Relaxed structures: F-43m ZnTe(100) on F-43m SiC(100)

2 cells of ZnTe(100) on 4 of SiC(100), with [001] along [01-1]; the film is strained by +1.1% and +1.1% in the plane and −1.2% along its normal. The learned potential PET-MAD placed the film on the substrate, for up to three pairs of terminations. DFT then relaxed up to 6 Å on each side of the interface, with the rest of the substrate held and the rest of the film rigid, and the same atoms of each slab alone.

The interface (36 C, 36 Si, 12 Te and 12 Zn atoms), relaxed in r2SCAN+rVV10:
96
Lattice="0 6.1523 0 -6.1523 0 0 0 0 50.4" pbc="T T F"
Si -4.624 1.548 6.625
Si -1.548 4.625 6.625
C -4.614 0.67 8.265
C -4.614 2.413 8.268
C -1.538 3.746 8.265
C -1.538 5.489 8.268
Si -3.078 0.002 9.206
Si 0 0.004 9.205
Si -3.076 3.081 9.205
Si -0.002 3.078 9.206
C -2.994 1.541 10.31
C -0.082 1.541 10.311
C -6.071 4.617 10.31
C -3.158 4.617 10.311
Si -4.615 1.541 11.372
Si -1.538 1.54 11.442
Si -4.615 4.616 11.442
Si -1.539 4.617 11.372
C -4.615 0.017 12.492
C -4.615 3.063 12.492
C -1.538 3.093 12.492
C -1.538 6.139 12.492
Si -3.076 0 13.578
Si 0 0 13.578
Si -3.076 3.076 13.578
Si 0 3.076 13.578
C -3.076 1.538 14.665
C 0 1.538 14.665
C -3.076 4.614 14.665
C 0 4.614 14.665
Si -4.614 1.538 15.753
Si -1.538 1.538 15.753
Si -4.614 4.614 15.753
Si -1.538 4.614 15.753
C -4.614 0 16.84
C -1.538 0 16.84
C -4.614 3.076 16.84
C -1.538 3.076 16.84
Si -3.076 0 17.928
Si 0 0 17.928
Si -3.076 3.076 17.928
Si 0 3.076 17.928
C -3.076 1.538 19.015
C 0 1.538 19.015
C -3.076 4.614 19.015
C 0 4.614 19.015
Si -4.614 1.538 20.103
Si -1.538 1.538 20.103
Si -4.614 4.614 20.103
Si -1.538 4.614 20.103
C -4.589 0.002 21.186
C -1.562 0.002 21.185
C -4.609 3.074 21.198
C -1.542 3.073 21.195
Si 0 0.006 22.209
Si -3.075 0.007 22.336
Si -3.073 3.068 22.302
Si -0.001 3.067 22.272
C -0.002 1.478 23.307
C 0 4.673 23.285
C -3.072 4.57 23.433
C -3.074 1.583 23.462
Si -4.689 4.6 24.443
Si -4.693 1.521 24.489
Si -1.459 1.525 24.497
Si -1.458 4.614 24.452
C -5.291 3.065 25.401
C -0.86 3.074 25.399
C -1.548 0.003 25.59
C -4.594 6.132 25.55
Si -3.085 5.928 26.42
Zn -6.121 5.887 26.835
Si -0.023 3.508 26.994
Te -2.867 4.685 28.606
Te -5.972 1.61 28.73
Zn -1.671 0.365 30.115
Zn -4.686 3.462 30.132
Te -3.12 1.916 31.641
Te -0.056 4.985 31.618
Zn -4.63 0.34 33.13
Zn -1.554 3.416 33.13
Te -0.016 1.878 34.633
Te -3.092 4.954 34.633
Zn -1.554 0.34 36.136
Zn -4.63 3.416 36.136
Te -3.092 1.878 37.639
Te -0.016 4.954 37.639
Zn -4.63 0.34 39.142
Zn -1.554 3.416 39.142
Te -0.025 1.885 40.649
Te -3.084 4.945 40.648
Zn -1.557 0.34 42.168
Zn -4.632 3.417 42.168
Te -3.277 1.695 43.746
Te -5.979 5.146 43.744
Zn -1.56 3.429 43.785

The strained slab of F-43m ZnTe(100) alone (12 Te and 12 Zn atoms), relaxed in r2SCAN+rVV10:
24
Lattice="0 6.1523 0 -6.1523 0 0 0 0 28.8" pbc="T T F"
Zn -4.62 0.348 6.754
Te -0.191 2.074 6.799
Te -2.895 4.774 6.795
Zn -1.541 0.345 8.366
Zn -4.614 3.421 8.369
Te -3.087 1.873 9.895
Te -6.145 4.969 9.894
Zn -4.616 0.344 11.391
Zn -1.54 3.42 11.391
Te -0.002 1.882 12.895
Te -3.078 4.958 12.895
Zn -1.54 0.344 14.398
Zn -4.616 3.42 14.398
Te -3.078 1.882 15.901
Te -0.002 4.958 15.901
Zn -4.616 0.344 17.404
Zn -1.54 3.42 17.404
Te -0.011 1.89 18.911
Te -3.07 4.949 18.91
Zn -1.543 0.344 20.43
Zn -4.619 3.421 20.43
Te -3.263 1.699 22.008
Zn -1.546 3.433 22.046
Te -5.965 5.15 22.006

The interface (36 C, 36 Si, 12 Te and 12 Zn atoms), relaxed in r2SCAN+rVV10:
96
Lattice="0 6.1523 0 -6.1523 0 0 0 0 51.84" pbc="T T F"
C -4.616 0.035 6.747
C -1.54 3.111 6.747
Si -5.89 0.003 7.906
Si -3.343 0.005 7.904
Si -2.813 3.08 7.906
Si -0.267 3.081 7.904
C -3.073 1.54 8.955
C -0.004 1.541 8.955
C -6.149 4.617 8.955
C -3.08 4.617 8.955
Si -1.538 1.529 10.055
Si -4.614 1.551 10.053
Si -4.614 4.606 10.055
Si -1.538 4.627 10.053
C -4.616 0.002 11.128
C -1.538 0.002 11.133
C -4.614 3.078 11.133
C -1.54 3.078 11.128
Si -3.078 0 12.224
Si 0 0 12.225
Si -3.076 3.077 12.225
Si -0.002 3.076 12.224
C -3.076 1.538 13.303
C 0 1.538 13.303
C -3.076 4.614 13.303
C 0 4.614 13.303
Si -4.614 1.538 14.391
Si -1.538 1.538 14.391
Si -4.614 4.614 14.391
Si -1.538 4.614 14.391
C -4.614 0 15.478
C -1.538 0 15.478
C -4.614 3.076 15.478
C -1.538 3.076 15.478
Si -3.076 0 16.566
Si 0 0 16.566
Si -3.076 3.076 16.566
Si 0 3.076 16.566
C -3.076 1.538 17.653
C 0 1.538 17.653
C -3.076 4.614 17.653
C 0 4.614 17.653
Si -4.614 1.538 18.741
Si -1.538 1.538 18.741
Si -4.614 4.614 18.741
Si -1.538 4.614 18.741
C -4.614 0 19.829
C -1.538 0 19.829
C -4.614 3.076 19.829
C -1.538 3.076 19.829
Si -6.149 3.081 20.916
Si -3.078 3.081 20.918
Si -6.149 6.147 20.916
Si -3.078 6.148 20.918
C -6.146 1.537 21.993
C -3.084 1.538 22.004
C -6.147 4.614 22.012
C -3.072 4.615 22.012
Si -4.622 1.536 23.094
Si -1.533 1.538 23.065
Si -4.605 4.614 23.106
Si -1.535 4.617 23.108
C -1.529 0.021 24.168
C -4.614 3.091 24.2
C -1.529 3.059 24.162
C -4.615 6.134 24.201
Si -3.062 0.129 25.282
Si -0.001 0.174 25.273
Si -3.057 2.933 25.276
Si -0.003 2.906 25.263
C -2.906 4.6 26.349
C -6.01 1.551 26.387
Te -0.802 4.619 27.002
Zn -0.394 1.431 28.203
Zn -3.64 4.492 28.203
Te -2.107 2.748 29.748
Te -5.112 5.903 29.828
Zn -3.521 1.205 31.337
Zn -0.496 4.248 31.265
Te -5.081 2.737 32.799
Te -2.005 5.813 32.799
Zn -0.467 1.199 34.302
Zn -3.543 4.275 34.302
Te -2.005 2.737 35.805
Te -5.081 5.813 35.805
Zn -3.543 1.199 37.308
Zn -0.467 4.275 37.308
Te -5.081 2.737 38.812
Te -2.005 5.813 38.812
Zn -0.485 1.184 40.305
Zn -3.53 4.293 40.305
Te -2.001 2.743 41.827
Te -5.084 5.814 41.828
Zn -3.961 1.623 43.188
Zn -0.051 3.864 43.201
Te -5.095 2.726 45.114

The strained slab of F-43m ZnTe(100) alone (12 Te and 12 Zn atoms), relaxed in r2SCAN+rVV10:
24
Lattice="0 6.1523 0 -6.1523 0 0 0 0 32" pbc="T T F"
Te -1.962 5.825 6.68
Zn -0.84 0.793 8.594
Zn -3.082 4.705 8.595
Te -1.961 2.749 9.978
Te -5.037 5.825 9.978
Zn -3.513 1.225 11.496
Zn -0.406 4.27 11.496
Te -5.035 2.748 12.994
Te -1.959 5.824 12.994
Zn -0.421 1.21 14.497
Zn -3.497 4.286 14.497
Te -1.959 2.748 16.001
Te -5.035 5.824 16.001
Zn -3.497 1.21 17.504
Zn -0.421 4.286 17.504
Te -5.035 2.748 19.007
Te -1.959 5.824 19.007
Zn -0.439 1.195 20.5
Zn -3.484 4.304 20.501
Te -1.956 2.754 22.022
Te -5.038 5.825 22.023
Zn -3.915 1.634 23.383
Zn -0.006 3.875 23.396
Te -5.049 2.737 25.309

The interface (36 C, 36 Si, 12 Te and 12 Zn atoms), relaxed in r2SCAN+rVV10:
96
Lattice="0 6.1523 0 -6.1523 0 0 0 0 53.76" pbc="T T F"
Si -4.624 1.548 7.357
Si -1.548 4.625 7.357
C -4.614 0.67 8.997
C -4.614 2.413 9
C -1.538 3.746 8.997
C -1.538 5.489 9
Si -3.078 0.002 9.938
Si 0 0.004 9.937
Si -3.076 3.081 9.937
Si -0.002 3.078 9.938
C -2.994 1.541 11.041
C -0.082 1.541 11.043
C -6.071 4.617 11.041
C -3.158 4.617 11.043
Si -4.615 1.541 12.104
Si -1.539 4.617 12.104
Si -1.538 1.54 12.174
Si -4.615 4.616 12.174
C -4.615 0.017 13.224
C -4.615 3.063 13.224
C -1.538 3.093 13.224
C -1.538 6.139 13.224
Si -3.076 0 14.31
Si 0 0 14.31
Si -3.076 3.076 14.31
Si 0 3.076 14.31
C -3.076 1.538 15.397
C 0 1.538 15.397
C -3.076 4.614 15.397
C 0 4.614 15.397
Si -4.614 1.538 16.485
Si -1.538 1.538 16.485
Si -4.614 4.614 16.485
Si -1.538 4.614 16.485
C -4.614 0 17.572
C -1.538 0 17.572
C -4.614 3.076 17.572
C -1.538 3.076 17.572
Si -3.076 0 18.66
Si 0 0 18.66
Si -3.076 3.076 18.66
Si 0 3.076 18.66
C -3.076 1.538 19.747
C 0 1.538 19.747
C -3.076 4.614 19.747
C 0 4.614 19.747
Si -4.614 1.538 20.835
Si -1.538 1.538 20.835
Si -4.614 4.614 20.835
Si -1.538 4.614 20.835
C -4.614 3.079 21.926
C -1.538 3.081 21.926
C -4.612 6.147 21.921
C -1.545 6.149 21.921
Si -3.075 3.085 23.011
Si 0 3.081 23.017
Si -3.079 6.147 23.016
Si -0.002 6.144 23.001
C -3.078 1.542 24.091
C -0.003 1.519 24.073
C -3.079 4.614 24.129
C 0 4.628 24.112
Si -4.618 1.605 25.164
Si -1.539 1.575 25.167
Si -4.614 4.577 25.23
Si -1.541 4.551 25.223
C -4.557 0.042 26.247
C -1.482 3.033 26.267
C -4.716 3.073 26.265
C -1.576 6.15 26.254
Si -3.063 0.226 27.301
Si -0.022 2.933 27.341
Te -6.135 0.209 27.676
Zn -3.06 0.415 29.613
Zn -0.015 3.516 29.59
Te -4.51 2.019 31.084
Te -1.468 5.089 31.113
Zn -6.033 0.466 32.605
Zn -2.974 3.522 32.626
Te -1.435 1.99 34.112
Te -4.511 5.066 34.112
Zn -2.973 0.452 35.615
Zn -6.049 3.528 35.615
Te -4.511 1.99 37.118
Te -1.435 5.066 37.118
Zn -6.049 0.452 38.622
Zn -2.973 3.528 38.622
Te -1.435 1.99 40.125
Te -4.511 5.066 40.125
Zn -2.991 0.437 41.618
Zn -6.036 3.546 41.618
Te -4.507 1.996 43.14
Te -1.438 5.067 43.141
Zn -0.315 0.876 44.501
Zn -2.557 3.116 44.514
Te -1.448 1.979 46.427
